Relaxed crystal structures

Mo2TeS3 (P3m1), relaxed in vdW-DF-cx:
{"group": "P3m1", "cell": {"a": 3.236, "c": 12.662}, "sites": [["Mo", "1a", 0, 0, 0], ["Mo", "1b", "1/3", "2/3", 0.4754], ["Te", "1a", 0, 0, 0.6295], ["S", "1a", 0, 0, 0.3563], ["S", "1b", "1/3", "2/3", 0.1219], ["S", "1b", "1/3", "2/3", 0.8784]]}

W2SeS3 (P3m1), relaxed in vdW-DF-cx:
{"group": "P3m1", "cell": {"a": 3.184, "c": 12.509}, "sites": [["W", "1a", 0, 0, 0], ["W", "1b", "1/3", "2/3", 0.4905], ["Se", "1a", 0, 0, 0.629], ["S", "1a", 0, 0, 0.3664], ["S", "1b", "1/3", "2/3", 0.1252], ["S", "1b", "1/3", "2/3", 0.8749]]}

Mo2SeS3 (P3m1), relaxed in vdW-DF-cx:
{"group": "P3m1", "cell": {"a": 3.182, "c": 12.437}, "sites": [["Mo", "1a", 0, 0, 0], ["Mo", "1b", "1/3", "2/3", 0.4903], ["Se", "1a", 0, 0, 0.6289], ["S", "1a", 0, 0, 0.3661], ["S", "1b", "1/3", "2/3", 0.1253], ["S", "1b", "1/3", "2/3", 0.8748]]}

Mo2TeSe3 (P3m1), relaxed in vdW-DF-cx:
{"group": "P3m1", "cell": {"a": 3.336, "c": 13.158}, "sites": [["Mo", "1a", 0, 0, 0], ["Mo", "1b", "1/3", "2/3", 0.4851], ["Te", "1a", 0, 0, 0.6293], ["Se", "1a", 0, 0, 0.3604], ["Se", "1b", "1/3", "2/3", 0.126], ["Se", "1b", "1/3", "2/3", 0.8742]]}

W2TeS3 (P3m1), relaxed in vdW-DF-cx:
{"group": "P3m1", "cell": {"a": 3.236, "c": 12.738}, "sites": [["W", "1a", 0, 0, 0], ["W", "1b", "1/3", "2/3", 0.476], ["Te", "1a", 0, 0, 0.6297], ["S", "1a", 0, 0, 0.3567], ["S", "1b", "1/3", "2/3", 0.1216], ["S", "1b", "1/3", "2/3", 0.8786]]}
